Relaxed crystal structures

Ni2FeSe4 (I-42m), relaxed in r2SCAN:
{"group": "I-42m", "cell": {"a": 5.403, "c": 10.589}, "sites": [["Fe", "2a", 0, 0, 0], ["Ni", "4c", 0, 0.5, 0], ["Se", "8i", 0.2488, 0.2488, 0.1234]]}

NiCo2FeSe4 (I-42m), relaxed in r2SCAN:
{"group": "I-42m", "cell": {"a": 5.359, "c": 11.343}, "sites": [["Fe", "2a", 0, 0, 0], ["Ni", "2b", 0, 0, 0.5], ["Co", "4c", 0, 0.5, 0], ["Se", "8i", 0.2491, 0.2491, 0.1251]]}

Ni2CoGaSe4 (Cm), relaxed in r2SCAN:
{"group": "Cm", "cell": {"a": 7.711, "b": 7.779, "c": 6.633, "beta": 122.6}, "sites": [["Ni", "4b", 0, 0.2407, 0], ["Co", "2a", 0.4777, 0, 0.4959], ["Ga", "2a", 0.9932, 0, 0.5087], ["Se", "2a", 0.3677, 0, 0.7706], ["Se", "2a", 0.8434, 0, 0.7503], ["Se", "4b", 0.3646, 0.2499, 0.2492]]}

NiMn2Fe2Se5 (C2), relaxed in r2SCAN:
{"group": "C2", "cell": {"a": 12.474, "b": 5.629, "c": 8.985, "beta": 133.85}, "sites": [["Ni", "2a", 0, 0.022, 0], ["Mn", "4c", 0.4006, 0.0467, 0.1985], ["Fe", "4c", 0.7924, 0.0424, 0.3889], ["Se", "4c", 0.1903, 0.289, 0.0988], ["Se", "4c", 0.8972, 0.8119, 0.6945], ["Se", "2b", 0, 0.2878, 0.5]]}

Ni2CoGaSe4 (P1), relaxed in r2SCAN:
{"group": "P1", "cell": {"a": 5.536, "b": 5.447, "c": 6.744, "alpha": 113.6, "beta": 114.32, "gamma": 90.04}, "sites": [["Ni", "1a", 0.004, 0.024, 0.008], ["Ga", "1a", 0.5123, 0.5081, 0.0066], ["Ni", "1a", 0.2517, 0.7336, 0.5081], ["Co", "1a", 0.7621, 0.2486, 0.5093], ["Se", "1a", 0.3876, 0.3787, 0.2635], ["Se", "1a", 0.9022, 0.8856, 0.2619], ["Se", "1a", 0.1193, 0.6394, 0.7661], ["Se", "1a", 0.6162, 0.1126, 0.7433]]}

Ni2CoAlSe4 (P1), relaxed in r2SCAN:
{"group": "P1", "cell": {"a": 5.542, "b": 5.444, "c": 6.758, "alpha": 113.59, "beta": 114.4, "gamma": 90.05}, "sites": [["Ni", "1a", 0.004, 0.024, 0.008], ["Al", "1a", 0.5127, 0.5077, 0.0075], ["Ni", "1a", 0.2525, 0.7323, 0.508], ["Co", "1a", 0.7633, 0.2481, 0.5098], ["Se", "1a", 0.3905, 0.3795, 0.2614], ["Se", "1a", 0.8993, 0.8819, 0.2598], ["Se", "1a", 0.1247, 0.638, 0.7693], ["Se", "1a", 0.6153, 0.1173, 0.7461]]}
